Relaxed crystal structures

TiW3Si8 (P4/mmm), relaxed in r2SCAN:
{"group": "P4/mmm", "cell": {"a": 4.537, "c": 7.878}, "sites": [["Ti", "1a", 0, 0, 0], ["W", "1c", 0.5, 0.5, 0], ["W", "2e", 0, 0.5, 0.5], ["Si", "2g", 0, 0, 0.3317], ["Si", "2h", 0.5, 0.5, 0.3353], ["Si", "4i", 0, 0.5, 0.1657]]}

NbWSi4 (P4/mmm), relaxed in r2SCAN:
{"group": "P4/mmm", "cell": {"a": 3.237, "c": 8.005}, "sites": [["Nb", "1a", 0, 0, 0], ["W", "1d", 0.5, 0.5, 0.5], ["Si", "2g", 0, 0, 0.337], ["Si", "2h", 0.5, 0.5, 0.1711]]}

TaWSi4 (F222), relaxed in r2SCANh:
{"group": "F222", "cell": {"a": 8.432, "b": 4.645, "c": 8.551}, "sites": [["Ta", "4a", 0, 0, 0], ["W", "4c", 0.25, 0.25, 0.25], ["Si", "8e", 0.3469, 0, 0], ["Si", "8j", 0.5977, 0.25, 0.25]]}

WSi2 (Fddd), no spin, relaxed in r2SCAN:
{"group": "Fddd", "origin": 1, "cell": {"a": 7.867, "b": 4.549, "c": 8.956}, "sites": [["W", "8a", 0, 0, 0], ["Si", "16e", 0.3357, 0, 0]]}

Ta2W3Si10 (Cccm), relaxed in r2SCAN:
{"group": "Cccm", "cell": {"a": 4.602, "b": 8.007, "c": 22.44}, "sites": [["W", "4e", 0.25, 0.25, 0], ["W", "8i", 0, 0, 0.1005], ["Ta", "8k", 0.25, 0.25, 0.2023], ["Si", "8l", 0.2527, 0.5821, 0], ["Si", "16m", 0.0005, 0.332, 0.1007], ["Si", "16m", 0.24, 0.5772, 0.1995]]}
